Relaxed structures from a DFT study of interstitial H near the interface of amorphous HfO2 on amorphous InGa3Zn2O8

They can include metastable forms and reference structures, such as a clean host or a free molecule. Learned potentials proposed many of the starting structures, and made any amorphous part.

A periodic cell (Ga30HHf40In10O160Zn20, charge +1), relaxed in r2SCAN:
261
Lattice="11 0 0 0 11 0 0 0 25.96" pbc="T T T"
O 8.161 1.33 0.01
Ga 0.892 4.887 0.123
O 6.147 8.548 0.097
O 0.575 1.346 0.41
Zn 5.455 1.7 0.566
Ga 1.761 9.389 0.563
O 4.206 0.154 0.73
O 4.487 5.762 0.73
O 10.287 5.864 0.894
O 0.368 8.184 0.868
O 3.406 8.518 0.898
In 9.723 2.483 1.046
O 7.78 9.919 1.362
H 3.441 1.3 1.506
O 1.812 5.539 1.633
O 7.151 5.803 1.636
Zn 7.042 7.911 1.766
Zn 7.463 0.775 1.89
In 9.829 9.725 1.867
Zn 5.655 4.547 2.028
O 1.033 10.364 1.989
O 6.217 2.594 2.112
Ga 4.5 9.756 2.073
Ga 1.201 1.263 2.226
O 3.029 1.86 2.234
Ga 0.476 6.771 2.243
O 0.6 3.064 2.407
O 8.962 7.702 2.361
O 9.441 0.859 2.482
O 8.906 3.737 2.523
Ga 8.859 5.63 2.506
In 3.45 6.744 2.462
Zn 2.559 3.829 2.655
O 5.206 8.037 2.856
O 5.804 0.006 2.977
O 1.701 7.846 3.111
O 4.182 4.821 3.334
O 10.563 5.805 3.544
O 3.369 10.132 3.496
Zn 7.53 2.934 3.579
Zn 4.122 0.943 3.775
Ga 1.531 9.629 3.758
Ga 0.113 4.077 3.914
O 10.264 9.582 4.004
O 1.129 0.715 4.123
O 8.134 5.984 4.282
In 9.032 7.882 4.518
Ga 6.725 10.564 4.502
In 10.049 0.736 4.571
O 1.86 4.25 4.553
Ga 5.412 7.811 4.716
O 7.066 8.804 4.723
O 3.45 6.844 4.853
O 7.995 0.883 4.954
O 10.193 2.946 5.036
O 6.592 3.498 5.094
O 3.657 1.994 5.239
Ga 3.443 4.986 5.153
Ga 7.193 5.134 5.565
O 1.607 9.248 5.597
O 5.855 6.362 5.723
O 5.809 0.202 5.965
In 1.901 1.244 6.039
Ga 2.743 7.952 6.135
Zn 5.048 2.867 6.191
O 4.551 8.628 6.348
O 9.72 7.858 6.472
O 10.811 0.288 6.584
Zn 0.007 9.269 6.702
Ga 7.419 1.055 6.773
Ga 10.412 3.369 6.811
O 4.05 4.487 6.84
Ga 4.715 10.315 7.126
O 1.04 2.649 7.312
O 7.922 5.145 7.279
O 10.514 5.117 7.3
Zn 5.652 7.175 7.421
O 3.014 10.982 7.385
O 6.294 2.28 7.576
O 9.068 2.272 7.571
Ga 9.105 6.574 7.64
O 2.02 7.374 7.716
O 8.294 10.709 7.781
Ga 9.902 0.589 8.22
O 7.393 7.6 8.241
Zn 0.912 5.83 8.299
O 5.77 10.362 8.611
In 7.68 3.564 8.684
O 0.381 9.776 8.665
Ga 4.191 4.63 8.788
O 4.537 6.614 8.892
Ga 7.436 9.376 8.866
Ga 2.181 10.304 8.897
Zn 1.749 2.635 9.024
O 3.755 2.83 9.143
Zn 5.448 1.495 9.184
O 10.195 6.867 9.223
Ga 2.841 7.353 9.454
O 6.002 4.583 9.594
O 2.36 5.426 9.609
O 3.456 9.143 9.55
O 1.932 0.748 9.96
O 9.896 0.976 10.044
Ga 10.712 8.657 10.026
O 7.161 2.012 10.091
O 8.938 9.297 10.135
In 6.319 6.605 10.2
O 8.86 4.133 10.447
O 6.419 8.801 10.493
O 1.337 7.812 10.608
Ga 9.55 5.845 10.694
Ga 4.851 9.849 10.671
O 4.821 0.67 10.784
O 1.133 3.111 10.769
Ga 8.297 0.902 11.021
Zn 0.481 0.425 11.144
In 3.297 1.969 11.205
O 8.142 6.83 11.201
Ga 1.847 4.771 11.429
Zn 7.204 3.45 11.542
O 3.552 3.996 11.692
O 10.977 5.299 11.697
Ga 7.949 8.778 11.7
O 5.067 6.662 11.871
O 0.086 9.586 11.866
In 10.257 3.132 12.024
O 7.695 10.654 12.224
O 4.489 9.329 12.382
O 8.332 2.087 12.505
Ga 4.731 5.041 12.54
Ga 1.141 8.026 12.5
O 10.958 1.276 12.814
O 2.119 6.308 12.83
O 2.791 0.913 12.923
O 6.264 4.141 12.983
Zn 5.686 8.038 13.186
O 1.291 3.706 13.326
O 10.591 7.386 13.406
O 7.589 8.223 13.398
Zn 10.37 10.396 13.472
Zn 3.45 10.205 13.625
O 9.715 4.186 13.828
Hf 0.264 5.505 13.878
Hf 7.419 0.802 14.087
Hf 1.537 1.915 14.096
O 2.099 8.607 14.071
O 4.322 5.229 14.393
Zn 8.927 7.42 14.532
O 5.728 2.036 14.708
Hf 3.191 6.915 14.71
O 8.932 10.675 14.739
Hf 5.795 4.029 15.044
O 4.933 7.933 14.975
O 0.562 10.838 15.05
O 8.452 2.134 15.347
O 6.125 10.612 15.252
O 1.685 5.652 15.376
O 3.008 2.403 15.488
O 3.316 10.549 15.527
O 7.386 5.06 15.617
O 10.104 5.941 15.629
O 0.348 2.26 15.735
Hf 9.187 4.059 15.833
Hf 9.945 0.861 16.104
Hf 4.599 0.98 16.089
Hf 1.576 9.474 16.15
O 7.979 7.871 16.165
Hf 6.195 8.86 16.4
O 2.716 7.675 16.603
O 0.011 8.117 16.704
O 5.441 4.003 17.046
Hf 1.84 3.013 17.13
O 10.994 4.142 17.095
Hf 0.711 6.221 17.08
O 10.155 10.393 17.489
O 5.952 1.221 17.58
O 5.52 7.19 17.556
Hf 9.158 8.513 17.731
O 8.486 4.292 17.754
Hf 6.896 5.627 17.808
O 9.541 1.847 17.88
O 3.516 1.898 17.872
O 4.965 9.716 17.902
O 7.52 9.726 17.868
O 2.15 10.11 17.9
O 2.22 4.835 18.021
Hf 3.733 8.077 18.41
O 1.079 1.804 18.545
O 8.271 6.879 18.707
Hf 5.284 2.856 18.772
Hf 10.102 3.668 18.924
O 10.795 5.801 18.934
O 1.703 7.527 18.979
Hf 6.416 10.957 19.173
Hf 10.07 0.415 19.251
Hf 2.689 0.53 19.293
O 6.193 4.735 19.474
O 10.173 8.498 19.551
O 6.935 2.116 19.739
O 3.885 6.452 19.655
Hf 1.807 5.629 19.915
O 4.642 0.957 19.972
O 3.277 9.429 20.074
O 8.344 10.835 20.106
O 0.785 10.818 20.203
O 0.776 3.912 20.346
O 8.939 4.582 20.32
O 9.919 2.088 20.419
O 4.218 3.479 20.422
Hf 9.481 6.59 20.461
Hf 1.038 8.796 20.455
O 6.116 9.789 20.907
O 2.401 1.604 21.133
Hf 7.553 3.374 21.169
Hf 4.751 5.367 21.192
O 0.433 6.863 21.273
O 8.056 7.781 21.346
Hf 0.594 2.27 21.514
O 2.683 5.664 21.745
Hf 8.03 9.739 21.836
Hf 4.372 9.086 21.855
Hf 4.236 2.042 21.984
O 6.646 4.982 22.017
O 5.293 7.237 22.023
O 10.133 9.579 21.993
O 2.286 8.521 22.144
O 6.267 2.165 22.445
O 4.267 -0.001 22.549
O 9.161 5.842 22.531
O 8.769 2.862 22.761
O 4.236 3.997 22.875
Hf 7.243 6.759 22.966
O 0.568 3.478 23.109
Hf 1.652 6.843 23.063
O 0.412 0.97 23.254
O 8.508 0.008 23.538
O 7.147 8.813 23.524
Hf 9.77 4.369 23.738
Hf 10.6 10.213 23.759
O 3.195 1.746 24.031
O 0.351 8.287 23.981
O 4.235 8.944 24.019
Hf 7.335 2.146 24.215
O 3.092 6.37 24.408
O 0.314 5.836 24.46
O 5.794 6.015 24.479
Hf 3.891 10.876 24.553
Hf 1.292 2.172 24.695
O 6.016 0.414 24.826
Hf 4.181 4.478 24.764
O 8.373 6.745 24.802
O 8.167 3.913 24.926
O 1.904 10.379 24.993
O 5.629 3.124 25.23
Hf 7.465 9.993 25.208
Hf 10.16 7.378 25.346
Hf 4.604 7.464 25.357
O 9.528 9.446 25.419
O 10.716 3.52 25.48
O 2.368 3.821 25.489
Zn 7.241 5.38 25.737

A periodic cell (Ga30HHf40In10O160Zn20, charge +1), relaxed in r2SCAN:
261
Lattice="11 0 0 0 11 0 0 0 25.96" pbc="T T T"
O 6.23 8.409 0.034
Ga 0.872 4.844 0.169
O 0.572 1.332 0.396
Ga 1.803 9.378 0.552
O 4.301 10.999 0.7
O 4.506 5.742 0.763
H 2.756 2.742 0.895
O 10.285 5.849 0.936
O 0.413 8.173 0.882
O 3.426 8.462 0.915
Zn 4.955 1.809 0.983
In 9.725 2.454 1.077
O 7.733 9.934 1.315
Zn 7.366 0.814 1.746
O 3.042 2.272 1.732
O 1.82 5.54 1.655
O 7.168 5.834 1.697
Zn 7.069 7.95 1.778
In 9.816 9.766 1.81
O 1.117 10.397 1.968
Ga 1.334 1.301 2.147
Zn 5.68 4.572 2.074
Ga 4.521 9.759 2.088
O 6.253 2.619 2.165
Ga 0.507 6.796 2.256
O 0.603 3.059 2.421
O 8.994 7.747 2.358
O 9.384 0.846 2.473
Ga 8.882 5.637 2.518
In 3.475 6.767 2.466
O 8.945 3.742 2.567
Zn 2.568 3.919 2.796
O 5.24 8.069 2.871
O 5.851 0 3.007
O 1.729 7.864 3.14
O 4.22 4.884 3.404
O 3.397 10.157 3.516
Zn 7.577 2.908 3.619
O 10.584 5.844 3.564
Ga 1.531 9.658 3.74
Ga 0.101 4.097 3.906
O 10.341 9.619 3.962
Zn 4.328 0.737 4.117
O 1.211 0.793 4.06
O 8.172 6.012 4.298
In 10.112 0.779 4.51
In 9.115 7.891 4.501
Ga 6.858 10.56 4.482
O 1.844 4.32 4.616
Ga 5.453 7.839 4.725
O 7.136 8.804 4.742
O 3.47 6.904 4.873
O 8.053 0.916 4.961
O 10.214 2.963 5.045
O 6.637 3.518 5.124
O 3.658 2.085 5.175
Ga 3.45 5.062 5.197
Ga 7.221 5.166 5.571
O 1.639 9.324 5.595
O 5.866 6.379 5.727
O 5.783 0.24 5.855
In 1.908 1.309 6.017
Ga 2.764 8.021 6.136
Zn 5.059 2.936 6.182
O 4.587 8.67 6.348
O 10.844 0.338 6.546
O 9.767 7.891 6.464
Zn 0.035 9.317 6.691
Ga 7.462 1.117 6.76
Ga 10.423 3.407 6.816
O 4.05 4.521 6.863
Ga 4.752 10.361 7.104
O 1.051 2.684 7.319
O 7.938 5.182 7.29
O 10.527 5.154 7.298
O 3.051 0.051 7.363
Zn 5.669 7.203 7.423
O 6.293 2.294 7.558
O 9.074 2.305 7.566
Ga 9.121 6.618 7.636
O 2.032 7.429 7.708
O 8.327 10.739 7.736
Ga 9.933 0.617 8.2
O 7.417 7.644 8.215
Zn 0.926 5.878 8.287
O 5.824 10.432 8.558
In 7.678 3.597 8.685
O 0.397 9.834 8.651
Ga 4.187 4.663 8.808
Ga 7.456 9.418 8.838
O 4.545 6.655 8.891
Ga 2.208 10.36 8.874
Zn 1.761 2.669 9.031
O 3.765 2.855 9.146
Zn 5.458 1.516 9.175
O 10.212 6.91 9.219
Ga 2.854 7.4 9.444
O 3.483 9.193 9.522
O 6 4.618 9.584
O 2.37 5.463 9.598
O 1.945 0.782 9.961
O 9.909 1.005 10.027
Ga 10.725 8.704 10.015
O 7.167 2.042 10.081
O 8.941 9.342 10.114
In 6.324 6.637 10.194
O 8.859 4.164 10.442
O 6.414 8.838 10.46
O 1.36 7.859 10.594
Ga 9.557 5.874 10.682
Ga 4.85 9.871 10.693
O 4.83 0.688 10.771
O 1.133 3.146 10.769
Ga 8.306 0.925 11.004
Zn 0.49 0.453 11.14
In 3.316 1.997 11.207
O 8.149 6.87 11.174
Ga 1.847 4.81 11.425
Zn 7.225 3.468 11.555
O 3.55 4.03 11.675
O 10.975 5.329 11.69
Ga 7.944 8.812 11.676
O 0.08 9.607 11.844
O 5.08 6.687 11.868
In 10.271 3.144 12.022
O 7.675 10.681 12.2
O 4.486 9.346 12.392
O 8.355 2.097 12.492
Ga 4.737 5.065 12.527
Ga 1.142 8.047 12.492
O 10.986 1.291 12.821
O 2.108 6.329 12.816
O 2.819 0.944 12.929
O 6.241 4.128 12.979
Zn 5.691 8.055 13.197
O 1.289 3.731 13.334
O 10.588 7.417 13.402
O 7.591 8.25 13.371
Zn 10.37 10.408 13.461
Zn 3.449 10.222 13.642
O 9.706 4.197 13.811
Hf 0.243 5.528 13.873
Hf 7.409 0.805 14.08
Hf 1.568 1.95 14.101
O 2.102 8.621 14.062
O 4.292 5.242 14.37
Zn 8.923 7.471 14.526
O 5.725 2.024 14.701
Hf 3.175 6.927 14.709
O 8.916 10.674 14.724
Hf 5.728 4.015 15.045
O 4.916 7.943 14.971
O 0.522 10.783 15.047
O 8.467 2.136 15.328
O 6.117 10.613 15.261
O 1.656 5.675 15.365
O 3.039 2.451 15.497
O 3.291 10.579 15.535
O 7.319 5.061 15.597
O 10.066 5.955 15.614
O 0.412 2.18 15.765
Hf 9.123 4.09 15.806
Hf 9.938 0.846 16.097
Hf 4.599 0.985 16.106
O 7.949 7.884 16.15
Hf 1.557 9.459 16.154
Hf 6.164 8.861 16.418
O 2.699 7.674 16.603
O 10.989 8.107 16.706
O 5.399 3.948 17.032
O 10.953 4.117 17.053
Hf 0.678 6.204 17.077
Hf 1.828 2.988 17.152
O 10.112 10.381 17.494
O 5.946 1.207 17.605
O 5.476 7.186 17.553
O 8.435 4.271 17.726
Hf 9.13 8.49 17.735
Hf 6.843 5.626 17.8
O 9.517 1.833 17.875
O 3.49 1.865 17.888
O 4.934 9.716 17.918
O 7.488 9.697 17.893
O 2.132 10.091 17.903
O 2.179 4.823 18.017
Hf 3.684 8.081 18.429
O 1.042 1.792 18.581
O 8.235 6.845 18.683
Hf 5.27 2.839 18.794
Hf 10.05 3.648 18.896
O 10.751 5.763 18.912
O 1.654 7.512 18.99
Hf 10.053 0.415 19.245
Hf 6.396 10.931 19.2
Hf 2.668 0.494 19.313
O 6.077 4.763 19.426
O 10.131 8.435 19.542
O 3.839 6.455 19.672
O 6.911 2.095 19.787
Hf 1.78 5.618 19.919
O 4.625 0.929 19.991
O 3.251 9.421 20.094
O 8.344 10.801 20.116
O 0.753 10.792 20.193
O 0.726 3.9 20.336
O 8.862 4.533 20.283
O 9.844 2.083 20.448
O 4.178 3.438 20.428
Hf 9.457 6.51 20.446
Hf 0.963 8.77 20.501
O 6.116 9.731 20.91
O 2.368 1.58 21.14
Hf 4.744 5.321 21.164
Hf 7.607 3.253 21.265
O 0.404 6.791 21.277
O 8.032 7.677 21.323
Hf 0.561 2.268 21.497
O 2.662 5.589 21.746
Hf 8.06 9.626 21.796
Hf 4.359 9.038 21.864
O 10.224 9.439 21.935
Hf 4.216 1.997 21.983
O 6.637 4.899 21.986
O 5.274 7.17 22.031
O 2.277 8.441 22.146
O 6.23 2.133 22.502
O 9.137 5.734 22.514
O 4.246 10.955 22.536
O 8.717 2.784 22.909
O 4.238 3.956 22.898
Hf 7.221 6.675 22.952
O 0.51 3.433 23.123
Hf 1.636 6.765 23.065
O 0.4 0.906 23.214
O 7.122 8.72 23.474
O 8.621 10.768 23.479
Hf 10.616 10.134 23.72
Hf 9.694 4.333 23.82
O 3.165 1.708 24.026
O 0.36 8.216 23.995
O 4.231 8.912 24.031
Hf 7.132 2.195 24.383
O 3.082 6.314 24.427
O 0.311 5.781 24.499
O 5.775 5.944 24.482
Hf 1.248 2.109 24.644
Hf 3.94 10.862 24.562
O 6.073 0.321 24.721
Hf 4.157 4.459 24.768
O 8.416 6.699 24.769
O 8.055 3.954 25.007
O 1.93 10.358 24.984
Hf 7.477 9.921 25.137
O 5.462 3.009 25.398
Hf 10.18 7.348 25.379
Hf 4.605 7.439 25.359
O 10.688 3.493 25.511
O 2.349 3.745 25.547
O 9.568 9.41 25.465
Zn 7.22 5.48 25.795
O 8.21 1.32 25.913

A periodic cell (Ga30HHf40In10O160Zn20, charge -1), relaxed in r2SCAN:
261
Lattice="11 0 0 0 11 0 0 0 25.96" pbc="T T T"
O 6.248 8.38 0.036
Ga 0.911 4.792 0.2
H 1.861 1.471 0.509
Ga 1.806 9.377 0.555
O 4.51 5.724 0.743
O 4.38 10.996 0.663
O 0.463 8.129 0.841
In 9.529 2.324 0.884
O 10.32 5.821 0.93
O 3.437 8.459 0.896
Zn 4.811 1.907 1.011
O 7.669 9.87 1.422
O 1.849 5.519 1.682
O 7.205 5.823 1.692
Zn 7.224 0.767 1.826
Zn 7.096 7.912 1.783
In 9.793 9.798 1.764
O 1.032 10.466 1.886
Ga 1.61 1.327 2.122
Zn 5.696 4.583 2.089
Ga 4.513 9.77 2.08
O 6.267 2.653 2.151
O 0.679 2.962 2.307
Ga 0.5 6.784 2.252
O 9.075 7.713 2.345
O 9.319 0.851 2.417
O 3.356 2.082 2.36
In 3.465 6.784 2.45
O 8.999 3.683 2.51
Ga 8.932 5.579 2.5
Zn 2.678 3.871 2.706
O 5.225 8.07 2.868
O 5.785 0.03 3.062
O 1.701 7.883 3.13
O 4.264 4.947 3.408
O 3.337 10.173 3.447
O 10.626 5.752 3.539
Zn 7.607 2.919 3.587
Ga 1.492 9.69 3.709
Zn 4.136 0.978 3.812
Ga 0.172 3.999 3.785
O 10.334 9.637 3.936
O 1.219 0.752 4.072
O 8.206 6.002 4.284
In 10.119 0.798 4.429
In 9.096 7.915 4.467
Ga 6.808 10.59 4.509
O 1.898 4.239 4.557
Ga 5.446 7.851 4.713
O 7.126 8.821 4.713
O 3.45 6.906 4.893
O 8.076 0.914 4.95
O 10.262 2.943 4.997
O 6.662 3.514 5.115
Ga 3.442 5.056 5.171
O 3.721 1.904 5.384
Ga 7.23 5.172 5.547
O 1.625 9.334 5.586
O 5.892 6.403 5.718
O 5.92 0.205 6.001
In 1.904 1.2 6.039
Ga 2.761 8.047 6.135
Zn 5.087 2.921 6.186
O 4.591 8.685 6.346
O 9.758 7.891 6.44
O 10.818 0.32 6.545
Zn 0.017 9.325 6.676
Ga 7.491 1.117 6.759
Ga 10.468 3.397 6.761
O 4.075 4.533 6.846
Ga 4.761 10.375 7.125
O 1.059 2.638 7.315
O 10.547 5.139 7.285
O 7.943 5.193 7.278
Zn 5.676 7.221 7.412
O 3.042 10.972 7.415
O 9.107 2.32 7.55
O 6.334 2.316 7.58
Ga 9.131 6.614 7.61
O 2.046 7.443 7.722
O 8.325 10.761 7.805
Ga 9.946 0.636 8.201
O 7.42 7.651 8.227
Zn 0.939 5.884 8.268
O 5.78 10.39 8.643
In 7.713 3.6 8.672
O 0.402 9.817 8.663
Ga 4.216 4.664 8.78
O 4.561 6.654 8.887
Ga 7.461 9.42 8.865
Ga 2.208 10.32 8.923
Zn 1.778 2.661 9.018
Zn 5.478 1.534 9.181
O 3.779 2.868 9.152
O 10.213 6.899 9.2
Ga 2.862 7.385 9.459
O 6.025 4.618 9.586
O 2.377 5.466 9.598
O 3.469 9.167 9.616
O 1.958 0.777 9.971
O 9.925 1.01 10.037
Ga 10.73 8.693 10.018
O 7.195 2.041 10.083
O 8.96 9.324 10.14
In 6.336 6.639 10.195
O 8.88 4.159 10.439
O 6.446 8.826 10.495
O 1.34 7.835 10.607
Ga 9.571 5.87 10.67
Ga 4.891 9.896 10.681
O 4.849 0.721 10.791
O 1.144 3.147 10.759
Ga 8.325 0.926 11.018
Zn 0.503 0.457 11.149
In 3.315 2.006 11.214
O 8.163 6.852 11.186
Ga 1.851 4.81 11.418
Zn 7.218 3.465 11.54
O 3.551 4.038 11.689
O 10.989 5.335 11.685
Ga 7.971 8.796 11.701
O 5.085 6.703 11.871
O 0.101 9.618 11.865
In 10.273 3.153 12.023
O 7.716 10.674 12.218
O 4.56 9.402 12.407
O 8.346 2.106 12.502
Ga 4.736 5.082 12.533
Ga 1.145 8.052 12.501
O 10.97 1.299 12.816
O 2.12 6.333 12.827
O 2.795 0.942 12.924
O 6.239 4.135 12.962
Zn 5.704 8.069 13.213
O 1.284 3.726 13.329
O 10.597 7.422 13.406
O 7.611 8.231 13.392
Zn 10.374 10.423 13.473
Zn 3.476 10.238 13.641
O 9.706 4.215 13.802
Hf 0.252 5.533 13.873
Hf 7.412 0.806 14.095
Hf 1.55 1.943 14.114
O 2.118 8.633 14.061
O 4.308 5.256 14.379
Zn 8.921 7.445 14.567
O 5.722 2.03 14.698
Hf 3.179 6.934 14.725
O 8.932 10.689 14.743
Hf 5.757 4.026 15.04
O 4.914 7.957 14.981
O 0.547 10.842 15.056
O 8.452 2.146 15.338
O 6.132 10.62 15.275
O 1.658 5.676 15.372
O 3.01 2.445 15.498
O 3.313 10.585 15.531
O 7.343 5.076 15.568
O 10.071 5.972 15.609
O 0.356 2.253 15.744
Hf 9.146 4.094 15.812
Hf 9.936 0.874 16.12
Hf 4.606 1.004 16.124
Hf 1.564 9.48 16.15
O 7.938 7.892 16.182
Hf 6.153 8.875 16.457
O 2.675 7.679 16.614
O 10.981 8.139 16.706
O 5.41 3.944 17.013
O 10.959 4.159 17.068
Hf 0.687 6.241 17.093
Hf 1.822 3.032 17.154
O 10.103 10.406 17.509
O 5.948 1.207 17.616
O 5.457 7.198 17.557
O 8.437 4.299 17.703
Hf 6.845 5.654 17.802
Hf 9.125 8.511 17.767
O 3.497 1.902 17.887
O 9.498 1.858 17.89
O 4.926 9.727 17.935
O 7.482 9.71 17.925
O 2.151 10.117 17.875
O 2.179 4.871 18.029
O 1.031 1.82 18.531
Hf 3.647 8.116 18.462
O 8.219 6.866 18.699
Hf 5.281 2.856 18.803
Hf 10.053 3.67 18.906
O 10.733 5.808 18.906
O 1.625 7.568 19.027
Hf 10.032 0.436 19.269
Hf 2.679 0.516 19.307
Hf 6.399 10.947 19.259
O 6.058 4.801 19.402
O 10.1 8.471 19.576
O 3.82 6.504 19.707
O 6.923 2.113 19.788
Hf 1.757 5.671 19.944
O 4.634 0.941 19.979
O 3.247 9.461 20.095
O 8.822 4.536 20.238
O 0.757 10.822 20.151
O 8.344 10.825 20.16
O 0.707 3.944 20.32
O 4.2 3.462 20.428
O 9.845 2.108 20.47
Hf 9.443 6.498 20.465
Hf 0.898 8.827 20.593
O 2.379 1.667 21.04
O 6.134 9.738 20.955
Hf 4.725 5.335 21.192
Hf 7.608 3.264 21.291
O 0.373 6.812 21.305
O 8.062 7.678 21.354
Hf 0.567 2.284 21.512
O 2.632 5.609 21.765
Hf 4.359 9.043 21.863
Hf 8.147 9.639 21.872
Hf 4.175 2.012 22.002
O 6.624 4.897 21.977
O 10.234 9.527 21.994
O 5.299 7.172 22.059
O 2.272 8.445 22.151
O 6.194 2.132 22.465
O 9.138 5.64 22.468
O 4.166 10.951 22.482
O 4.228 3.985 22.889
O 0.606 0.825 23.012
O 8.628 2.829 22.979
Hf 7.251 6.65 22.965
Hf 1.61 6.792 23.102
O 0.397 3.383 23.16
O 8.597 10.832 23.54
O 7.273 8.659 23.553
Hf 9.663 4.353 23.93
Hf 10.623 10.304 23.916
O 3.154 1.712 23.96
O 0.327 8.263 24.027
O 4.268 8.919 24.014
Hf 7.061 2.104 24.363
O 3.095 6.34 24.41
O 6.004 0.262 24.542
O 0.315 5.76 24.497
O 5.821 5.925 24.491
Hf 3.919 10.887 24.53
Hf 1.152 1.996 24.672
O 8.514 6.371 24.735
Hf 4.094 4.434 24.781
O 1.939 10.351 24.983
Hf 7.431 9.951 25.212
O 8.155 3.714 25.261
Hf 4.632 7.428 25.334
O 10.672 0.828 25.433
O 5.432 2.978 25.37
O 2.323 3.772 25.444
Hf 10.174 7.331 25.382
O 9.442 9.284 25.528
O 10.773 3.41 25.603
Zn 7.198 5.317 25.806
O 7.919 1.104 25.949
